Relaxed structures: Cmcm NiB(010) on Cmcm Sr3Sn2O7(100)

4 cells of NiB(010) on 1 of Sr3Sn2O7(100), with [100] along [001]; the film is strained by −1.8% and −2.1% in the plane and +1.9% along its normal. The learned potential PET-MAD placed the film on the substrate, for up to three pairs of terminations. DFT then relaxed up to 6 Å on each side of the interface, with the rest of the substrate held and the rest of the film rigid, and the same atoms of each slab alone.

The interface (24 B, 24 Ni, 28 O, 8 Sn and 12 Sr atoms), relaxed in r2SCAN+rVV10:
96
Lattice="5.7091 0 0 0 5.7909 0 0 0 43.2" pbc="T T F"
O 1.438 1.78 6.592
O 4.27 4.007 6.592
Sr 4.271 1.554 6.813
Sr 1.43 4.234 6.814
O 5.701 0.005 8.336
O 2.845 5.782 8.35
Sn 1.426 1.437 8.591
Sn 4.282 4.35 8.592
O 0.005 2.9 8.901
O 2.86 2.887 8.909
O 1.421 1.052 10.611
Sr 4.281 1.466 10.621
Sr 1.431 4.325 10.62
O 4.282 4.738 10.61
O 0 2.896 12.331
O 2.854 2.896 12.331
Sn 1.427 1.442 12.627
Sn 4.282 4.349 12.627
O 0 0 12.869
O 2.854 0 12.869
Sr 4.282 1.51 14.442
Sr 1.427 4.281 14.442
O 1.427 1.758 14.653
O 4.282 4.033 14.653
O 4.282 1.137 16.825
O 1.427 4.654 16.825
Sr 1.427 1.386 17.036
Sr 4.282 4.405 17.036
O 0 2.896 18.609
O 2.854 2.896 18.609
Sn 4.282 1.453 18.852
Sn 1.427 4.338 18.852
O 0 0 19.147
O 2.854 0 19.147
Sr 1.482 1.448 20.859
O 4.232 1.829 20.867
O 1.383 3.979 20.868
Sr 4.333 4.36 20.866
O 0.137 0.18 22.622
O 2.993 5.644 22.625
Sn 4.249 1.479 22.891
Sn 1.394 4.347 22.891
O 2.64 2.726 23.093
O 5.495 3.106 23.085
Sr 1.267 1.363 24.685
Sr 4.115 4.431 24.687
O 4.356 1.198 24.914
O 1.505 4.673 24.916
Ni 4.338 1.563 27.067
Ni 1.485 4.517 27.071
Ni 1.515 1.753 27.436
Ni 4.37 4.638 27.448
B 2.875 0.244 27.727
B 0.137 0.253 27.726
B 0.021 3.138 27.698
B 2.994 3.144 27.695
B 0.006 1.708 28.755
B 3.013 1.708 28.763
B 0.159 4.594 28.766
B 2.86 4.592 28.757
Ni 1.512 0.268 29.405
Ni 4.368 0.286 29.413
Ni 1.514 3.178 29.412
Ni 4.367 3.16 29.404
Ni 0.082 1.72 30.909
Ni 2.944 1.719 30.91
Ni 0.089 4.615 30.908
Ni 2.937 4.616 30.908
B 1.512 0.275 31.49
B 4.367 0.274 31.487
B 1.513 3.169 31.486
B 4.367 3.17 31.489
B 1.514 1.724 32.514
B 4.368 1.724 32.514
B 1.514 4.62 32.514
B 4.368 4.62 32.514
Ni 0.085 0.277 33.084
Ni 2.939 0.277 33.084
Ni 0.085 3.172 33.084
Ni 2.939 3.172 33.084
Ni 1.513 1.725 34.592
Ni 4.367 1.725 34.592
Ni 1.513 4.62 34.592
Ni 4.367 4.62 34.592
B 0.087 0.277 35.207
B 2.941 0.277 35.207
B 0.087 3.173 35.207
B 2.941 3.173 35.207
B 0.087 1.725 36.259
B 2.942 1.725 36.259
B 0.087 4.621 36.259
B 2.942 4.621 36.259
Ni 1.515 0.278 36.69
Ni 4.37 0.278 36.69
Ni 1.515 3.174 36.69
Ni 4.37 3.174 36.69

The strained slab of Cmcm NiB(010) alone (24 B and 24 Ni atoms), relaxed in r2SCAN+rVV10:
48
Lattice="5.7091 0 0 0 5.7909 0 0 0 22.4" pbc="T T F"
Ni 1.534 1.818 6.505
Ni 4.388 1.818 6.505
Ni 1.534 4.714 6.505
Ni 4.388 4.714 6.505
B 0.106 0.371 6.918
B 2.961 0.371 6.918
B 0.106 3.266 6.918
B 2.961 3.266 6.918
B 0.106 1.818 7.975
B 2.961 1.818 7.975
B 0.106 4.714 7.975
B 2.961 4.714 7.975
Ni 1.534 0.37 8.607
Ni 4.388 0.37 8.607
Ni 1.534 3.266 8.607
Ni 4.388 3.266 8.607
Ni 0.107 1.818 10.105
Ni 2.961 1.818 10.105
Ni 0.107 4.713 10.105
Ni 2.961 4.713 10.105
B 1.534 0.37 10.684
B 4.388 0.37 10.684
B 1.534 3.266 10.684
B 4.388 3.266 10.684
B 1.534 1.818 11.71
B 4.389 1.818 11.71
B 1.534 4.713 11.71
B 4.389 4.713 11.71
Ni 0.105 0.37 12.281
Ni 2.96 0.37 12.281
Ni 0.105 3.266 12.281
Ni 2.96 3.266 12.281
Ni 1.534 1.818 13.788
Ni 4.388 1.818 13.788
Ni 1.534 4.714 13.788
Ni 4.388 4.714 13.788
B 0.108 0.371 14.403
B 2.962 0.371 14.403
B 0.108 3.267 14.403
B 2.962 3.267 14.403
B 0.108 1.819 15.456
B 2.962 1.819 15.456
B 0.108 4.714 15.456
B 2.962 4.714 15.456
Ni 1.536 0.372 15.887
Ni 4.39 0.372 15.887
Ni 1.536 3.267 15.887
Ni 4.39 3.267 15.887
